Relaxed crystal structures

Y2Cu16Al (R3m), relaxed in r2SCAN:
{"group": "R3m", "cell": {"a": 8.459, "c": 12.463}, "sites": [["Y", "3a", 0, 0, 0], ["Y", "3a", 0, 0, 0.3089], ["Cu", "3a", 0, 0, 0.5505], ["Cu", "9b", 0.1672, 0.8328, 0.1372], ["Cu", "9b", 0.1671, 0.8329, 0.4827], ["Cu", "9b", 0.1666, 0.8334, 0.8298], ["Cu", "18c", 0, 0.2952, 0.6489], ["Al", "3a", 0, 0, 0.7459]]}

PrMg2Cu9 (P63/mmc), relaxed in r2SCAN:
{"group": "P6_3/mmc", "cell": {"a": 5.024, "c": 16.037}, "sites": [["Pr", "2c", "1/3", "2/3", 0.25], ["Mg", "4f", "1/3", "2/3", 0.0308], ["Cu", "2a", 0, 0, 0], ["Cu", "2b", 0, 0, 0.25], ["Cu", "2d", "1/3", "2/3", 0.75], ["Cu", "12k", 0.1678, 0.3356, 0.6223]]}

MgCu3 (P63/mmc), relaxed in r2SCAN:
{"group": "P6_3/mmc", "cell": {"a": 4.887, "c": 15.996}, "sites": [["Mg", "2c", "1/3", "2/3", 0.25], ["Mg", "4f", "1/3", "2/3", 0.0353], ["Cu", "2a", 0, 0, 0], ["Cu", "2b", 0, 0, 0.25], ["Cu", "2d", "1/3", "2/3", 0.75], ["Cu", "12k", 0.168, 0.336, 0.624]]}
